Relaxed surfaces of Cu6Sn5 (C2/c)

Miller indices refer to the conventional cell with roughly a = 11.0 Å, b = 7.3 Å, c = 9.8 Å, beta = 98.8°. A slab's termination, or an adsorbate's site, needn't be the most stable one. Unless it was free, the lattice is the bulk crystal's, which may come from another functional.

A (112) slab with O2H added as an adsorbate (36 Cu, 1 H, 2 O and 30 Sn atoms), relaxed in r2SCAN with the first 38 atoms held:
69
Lattice="6.5878 0 0 0.2214 16.1876 0 0 0 24.384" pbc="T T F"
Sn 4.489 7.274 6.133
Sn 3.115 13.76 6.063
Sn 0.438 10.656 6.173
Sn 1.748 4.088 6.288
Cu 2.459 8.965 6.279
Sn 5.586 0.756 6.351
Cu 0.206 8.218 7.224
Cu 4.691 9.72 7.212
Cu 1.318 1.616 7.33
Cu 2.187 6.611 7.279
Cu 6.037 3.239 7.4
Cu 4.056 4.94 7.382
Cu 2.746 11.349 7.408
Cu 0.874 12.976 7.452
Cu 5.369 14.517 7.489
Cu 3.494 16.096 7.488
Sn 3.642 2.416 8.175
Sn 6.456 5.773 8.183
Sn 5.177 12.03 8.363
Sn 1.064 15.442 8.38
Cu 3.135 13.75 8.7
Sn 2.425 8.986 8.788
Sn 5.656 8.828 9.529
Sn 0.546 2.393 9.745
Cu 5.045 4.109 9.733
Sn 2.965 5.84 9.711
Sn 1.663 11.986 9.92
Sn 4.586 15.524 9.966
Cu 2.834 3.337 10.736
Cu 0.694 4.895 10.778
Cu 0.094 0.05 10.948
Cu 5.363 6.488 10.942
Cu 5.926 11.201 10.912
Cu 4.043 12.927 10.936
Cu 2.179 14.582 10.942
Cu 4.799 1.776 10.972
Cu 3.443 8.082 11.106
Cu 1.304 9.64 11.148
Sn 6.36 13.646 11.918
Sn 2.469 0.99 11.964
Cu 5.678 8.868 12.142
Sn 3.589 10.586 12.138
Sn 1.168 7.136 12.17
Sn 5.065 4.157 12.345
Sn 1.66 3.984 13.136
Cu 1.252 15.393 13.187
Sn 5.593 0.908 13.475
Sn 3.304 13.71 13.502
Sn 4.255 7.19 13.683
Sn 0.493 10.563 13.706
Cu 0.877 13.065 14.407
Cu 5.585 14.637 14.406
Cu 3.498 16.18 14.439
Cu 1.393 1.607 14.484
Cu 6.661 8.036 14.486
Cu 4.685 9.725 14.471
Cu 3.905 4.745 14.64
Cu 1.927 6.357 14.602
Cu 2.82 11.348 14.552
Cu 6.026 3.24 14.663
Sn 5.14 12.206 15.528
Sn 2.388 8.875 15.582
Sn 3.726 2.305 15.659
Cu 1.652 4.035 15.682
Sn 6.175 5.716 15.729
Sn 1.25 15.4 15.831
O 3.277 2.555 17.706
O 2.085 3.411 17.653
H 1.399 2.79 17.942

A (112) slab with O2H added as an adsorbate (36 Cu, 1 H, 2 O and 30 Sn atoms), relaxed in r2SCAN with the first 38 atoms held:
69
Lattice="6.5878 0 0 0.2214 16.1876 0 0 0 24.384" pbc="T T F"
Sn 4.489 7.274 6.133
Sn 3.115 13.76 6.063
Sn 0.438 10.656 6.173
Sn 1.748 4.088 6.288
Cu 2.459 8.965 6.279
Sn 5.586 0.756 6.351
Cu 0.206 8.218 7.224
Cu 4.691 9.72 7.212
Cu 1.318 1.616 7.33
Cu 2.187 6.611 7.279
Cu 6.037 3.239 7.4
Cu 4.056 4.94 7.382
Cu 2.746 11.349 7.408
Cu 0.874 12.976 7.452
Cu 5.369 14.517 7.489
Cu 3.494 16.096 7.488
Sn 3.642 2.416 8.175
Sn 6.456 5.773 8.183
Sn 5.177 12.03 8.363
Sn 1.064 15.442 8.38
Cu 3.135 13.75 8.7
Sn 2.425 8.986 8.788
Sn 5.656 8.828 9.529
Sn 0.546 2.393 9.745
Cu 5.045 4.109 9.733
Sn 2.965 5.84 9.711
Sn 1.663 11.986 9.92
Sn 4.586 15.524 9.966
Cu 2.834 3.337 10.736
Cu 0.694 4.895 10.778
Cu 0.094 0.05 10.948
Cu 5.363 6.488 10.942
Cu 5.926 11.201 10.912
Cu 4.043 12.927 10.936
Cu 2.179 14.582 10.942
Cu 4.799 1.776 10.972
Cu 3.443 8.082 11.106
Cu 1.304 9.64 11.148
Sn 6.356 13.645 11.918
Sn 2.464 0.997 11.963
Cu 5.673 8.849 12.143
Sn 3.591 10.587 12.14
Sn 1.184 7.136 12.173
Sn 5.059 4.125 12.343
Sn 1.731 3.977 13.07
Cu 1.218 15.419 13.187
Sn 5.54 0.947 13.517
Sn 3.29 13.729 13.499
Sn 4.26 7.215 13.748
Sn 0.483 10.572 13.686
Cu 3.249 0.013 14.423
Cu 0.865 13.072 14.394
Cu 5.571 14.649 14.392
Cu 1.358 1.637 14.481
Cu 6.67 8.055 14.484
Cu 4.682 9.744 14.481
Cu 3.9 4.759 14.622
Cu 1.934 6.385 14.643
Cu 2.811 11.364 14.551
Cu 5.995 3.252 14.707
Sn 5.14 12.219 15.52
Cu 1.649 4.024 15.595
Sn 2.382 8.904 15.602
Sn 3.655 2.332 15.693
Sn 6.205 5.7 15.735
Sn 1.241 15.394 15.825
O 4.415 7.046 17.512
O 5.63 6.252 17.621
H 3.751 6.403 17.801

A (112) slab (24 Cu and 20 Sn atoms), relaxed in RPBE:
44
Lattice="6.7519 0 0 0.2491 16.6036 0 0 0 20.9057" pbc="T T F"
Sn 3.278 13.939 7.173
Sn 4.543 7.379 7.284
Sn 0.461 10.905 7.279
Cu 2.502 9.145 7.512
Sn 5.659 0.748 7.719
Sn 1.711 4.167 7.844
Cu 0.195 8.402 8.332
Cu 4.804 9.912 8.345
Cu 2.828 11.565 8.648
Cu 0.923 13.23 8.602
Cu 4.089 5.041 8.731
Cu 2.216 6.778 8.678
Cu 5.486 14.811 8.681
Cu 3.541 16.416 8.721
Cu 1.28 1.599 8.752
Cu 6.121 3.283 8.82
Sn 6.486 6.022 9.494
Sn 3.679 2.395 9.58
Sn 5.367 12.248 9.581
Sn 1.09 15.701 9.588
Cu 3.238 13.982 9.859
Sn 2.498 9.193 10.115
Sn 5.845 9.06 10.791
Cu 5.106 4.272 11.047
Sn 0.502 2.552 11.317
Sn 2.977 6.006 11.325
Sn 4.665 15.858 11.325
Sn 1.857 12.231 11.412
Cu 2.223 14.97 12.086
Cu 0.063 0.051 12.154
Cu 4.803 1.837 12.185
Cu 2.858 3.442 12.225
Cu 6.127 11.475 12.227
Cu 4.255 13.212 12.175
Cu 0.668 5.023 12.304
Cu 5.515 6.689 12.258
Cu 3.54 8.341 12.561
Cu 1.397 9.851 12.573
Sn 6.633 14.086 13.062
Sn 2.436 0.902 13.186
Cu 5.842 9.109 13.393
Sn 1.131 7.348 13.627
Sn 3.801 10.875 13.622
Sn 5.066 4.314 13.732

A (112) slab with H added as an adsorbate (24 Cu, 1 H and 20 Sn atoms), relaxed in RPBE with the first 22 atoms held:
45
Lattice="6.7519 0 0 0.2491 16.6036 0 0 0 20.9057" pbc="T T F"
Sn 3.278 13.939 5.923
Sn 4.543 7.379 6.034
Sn 0.461 10.905 6.029
Cu 2.502 9.145 6.262
Sn 5.659 0.748 6.469
Sn 1.711 4.167 6.594
Cu 0.195 8.402 7.082
Cu 4.804 9.912 7.095
Cu 2.216 6.778 7.428
Cu 2.828 11.565 7.398
Cu 0.923 13.23 7.352
Cu 5.486 14.811 7.431
Cu 1.28 1.599 7.502
Cu 4.089 5.041 7.481
Cu 3.541 16.416 7.471
Cu 6.121 3.283 7.57
Sn 6.486 6.022 8.244
Sn 3.679 2.395 8.33
Sn 5.367 12.248 8.331
Sn 1.09 15.701 8.338
Cu 3.238 13.982 8.609
Sn 2.498 9.193 8.865
Sn 5.87 9.084 9.498
Cu 5.092 4.301 9.823
Sn 2.943 5.992 10.042
Sn 0.503 2.559 10.077
Sn 4.665 15.846 10.081
Sn 1.862 12.227 10.209
Cu 2.211 14.967 10.832
Cu 0.055 0.036 10.912
Cu 4.795 1.818 10.929
Cu 4.263 13.214 10.911
Cu 2.863 3.444 11.029
Cu 6.112 11.458 11.021
Cu 0.685 5.026 11.109
Cu 5.501 6.641 11.054
Cu 3.531 8.354 11.306
Cu 1.4 9.84 11.365
Sn 2.419 0.89 11.938
Sn 6.627 14.078 11.86
Cu 5.835 9.108 12.126
H 4.823 7.706 12.258
Sn 1.174 7.347 12.418
Sn 3.787 10.93 12.437
Sn 5.183 4.136 12.506

A (112) slab with H added as an adsorbate (24 Cu, 1 H and 20 Sn atoms), relaxed in RPBE with the first 22 atoms held:
45
Lattice="6.7519 0 0 0.2491 16.6036 0 0 0 20.9057" pbc="T T F"
Sn 3.278 13.939 5.923
Sn 4.543 7.379 6.034
Sn 0.461 10.905 6.029
Cu 2.502 9.145 6.262
Sn 5.659 0.748 6.469
Sn 1.711 4.167 6.594
Cu 0.195 8.402 7.082
Cu 4.804 9.912 7.095
Cu 2.216 6.778 7.428
Cu 2.828 11.565 7.398
Cu 0.923 13.23 7.352
Cu 5.486 14.811 7.431
Cu 1.28 1.599 7.502
Cu 4.089 5.041 7.481
Cu 3.541 16.416 7.471
Cu 6.121 3.283 7.57
Sn 6.486 6.022 8.244
Sn 3.679 2.395 8.33
Sn 5.367 12.248 8.331
Sn 1.09 15.701 8.338
Cu 3.238 13.982 8.609
Sn 2.498 9.193 8.865
Sn 5.86 9.078 9.545
Cu 5.152 4.217 9.849
Sn 0.586 2.559 9.984
Sn 4.685 15.855 10.038
Sn 3.004 5.975 10.088
Sn 1.85 12.236 10.192
Cu 2.187 14.999 10.823
Cu 4.235 13.208 10.923
Cu 2.906 3.41 11.025
Cu 5.555 6.691 10.978
Cu 6.117 11.476 11.003
Cu 0.691 4.999 11.103
Cu 0.023 0.08 11.155
Cu 4.906 1.884 11.162
Cu 3.558 8.342 11.286
Cu 1.399 9.839 11.321
Sn 6.602 14.06 11.843
Sn 2.494 0.863 11.916
Cu 5.847 9.098 12.15
H 6.015 1.184 12.159
Sn 1.167 7.346 12.394
Sn 3.79 10.861 12.415
Sn 5.039 4.429 12.548

A (112) slab with H added as an adsorbate (24 Cu, 1 H and 20 Sn atoms), relaxed in RPBE with the first 22 atoms held:
45
Lattice="6.7519 0 0 0.2491 16.6036 0 0 0 20.9057" pbc="T T F"
Sn 3.278 13.939 5.923
Sn 4.543 7.379 6.034
Sn 0.461 10.905 6.029
Cu 2.502 9.145 6.262
Sn 5.659 0.748 6.469
Sn 1.711 4.167 6.594
Cu 0.195 8.402 7.082
Cu 4.804 9.912 7.095
Cu 2.216 6.778 7.428
Cu 2.828 11.565 7.398
Cu 0.923 13.23 7.352
Cu 5.486 14.811 7.431
Cu 1.28 1.599 7.502
Cu 4.089 5.041 7.481
Cu 3.541 16.416 7.471
Cu 6.121 3.283 7.57
Sn 6.486 6.022 8.244
Sn 3.679 2.395 8.33
Sn 5.367 12.248 8.331
Sn 1.09 15.701 8.338
Cu 3.238 13.982 8.609
Sn 2.498 9.193 8.865
Sn 5.849 9.075 9.549
Cu 5.111 4.254 9.798
Sn 0.5 2.499 10.073
Sn 2.978 5.993 10.076
Sn 4.667 15.814 10.13
Sn 1.872 12.254 10.244
Cu 2.204 14.939 10.879
Cu 4.799 1.802 10.961
Cu 2.859 3.41 10.976
Cu 0.672 5.001 11.048
Cu 5.524 6.672 11.013
Cu 6.142 11.47 11
Cu 4.285 13.206 10.955
Cu 0.299 16.596 10.967
Cu 3.55 8.336 11.308
Cu 1.41 9.838 11.329
Sn 2.426 0.865 11.959
Sn 6.638 14.035 11.961
Cu 5.853 9.081 12.152
Sn 1.152 7.328 12.391
Sn 3.829 10.865 12.408
Sn 5.083 4.275 12.483
H 6.684 13.98 13.719

A (112) slab with OH added as an adsorbate (24 Cu, 1 H, 1 O and 20 Sn atoms), relaxed in RPBE with the first 22 atoms held:
46
Lattice="6.7519 0 0 0.2491 16.6036 0 0 0 20.9057" pbc="T T F"
Sn 3.278 13.939 5.923
Sn 4.543 7.379 6.034
Sn 0.461 10.905 6.029
Cu 2.502 9.145 6.262
Sn 5.659 0.748 6.469
Sn 1.711 4.167 6.594
Cu 0.195 8.402 7.082
Cu 4.804 9.912 7.095
Cu 2.216 6.778 7.428
Cu 2.828 11.565 7.398
Cu 0.923 13.23 7.352
Cu 5.486 14.811 7.431
Cu 1.28 1.599 7.502
Cu 4.089 5.041 7.481
Cu 3.541 16.416 7.471
Cu 6.121 3.283 7.57
Sn 6.486 6.022 8.244
Sn 3.679 2.395 8.33
Sn 5.367 12.248 8.331
Sn 1.09 15.701 8.338
Cu 3.238 13.982 8.609
Sn 2.498 9.193 8.865
Sn 5.839 9.053 9.542
Cu 5.106 4.259 9.804
Sn 0.497 2.519 10.066
Sn 2.973 5.993 10.077
Sn 4.644 15.848 10.093
Sn 1.883 12.218 10.195
Cu 0.048 0.009 10.931
Cu 4.274 13.203 10.943
Cu 2.199 14.936 10.873
Cu 4.795 1.815 10.96
Cu 2.853 3.418 10.983
Cu 5.516 6.67 11.022
Cu 6.135 11.458 10.985
Cu 0.668 5.008 11.052
Cu 3.541 8.332 11.31
Cu 1.399 9.831 11.324
Sn 6.625 14.037 11.924
Sn 2.416 0.876 11.953
Cu 5.845 9.081 12.147
Sn 1.147 7.33 12.401
Sn 3.817 10.862 12.402
Sn 5.076 4.278 12.494
O 6.532 13.976 13.961
H 0.536 14.447 14.349

A (112) slab with OH added as an adsorbate (24 Cu, 1 H, 1 O and 20 Sn atoms), relaxed in RPBE with the first 22 atoms held:
46
Lattice="6.7519 0 0 0.2491 16.6036 0 0 0 20.9057" pbc="T T F"
Sn 3.278 13.939 5.923
Sn 4.543 7.379 6.034
Sn 0.461 10.905 6.029
Cu 2.502 9.145 6.262
Sn 5.659 0.748 6.469
Sn 1.711 4.167 6.594
Cu 0.195 8.402 7.082
Cu 4.804 9.912 7.095
Cu 2.216 6.778 7.428
Cu 2.828 11.565 7.398
Cu 0.923 13.23 7.352
Cu 5.486 14.811 7.431
Cu 1.28 1.599 7.502
Cu 4.089 5.041 7.481
Cu 3.541 16.416 7.471
Cu 6.121 3.283 7.57
Sn 6.486 6.022 8.244
Sn 3.679 2.395 8.33
Sn 5.367 12.248 8.331
Sn 1.09 15.701 8.338
Cu 3.238 13.982 8.609
Sn 2.498 9.193 8.865
Sn 5.84 9.079 9.687
Cu 5.136 4.231 9.802
Sn 3.03 5.951 9.986
Sn 0.509 2.541 10.072
Sn 4.67 15.854 10.093
Sn 1.826 12.275 10.187
Cu 2.21 14.971 10.848
Cu 0.058 0.042 10.932
Cu 4.249 13.235 10.927
Cu 4.802 1.832 10.961
Cu 2.856 3.437 11.005
Cu 5.502 6.659 10.973
Cu 6.105 11.505 11.019
Cu 0.675 5.021 11.075
Cu 3.544 8.352 11.317
Cu 1.374 9.872 11.259
Sn 6.621 14.095 11.903
Sn 2.436 0.883 11.957
Sn 1.124 7.387 12.263
Cu 5.784 9.246 12.396
Sn 3.735 10.934 12.388
Sn 5.064 4.288 12.495
O 6.762 8.265 13.951
H 6.16 7.607 14.342
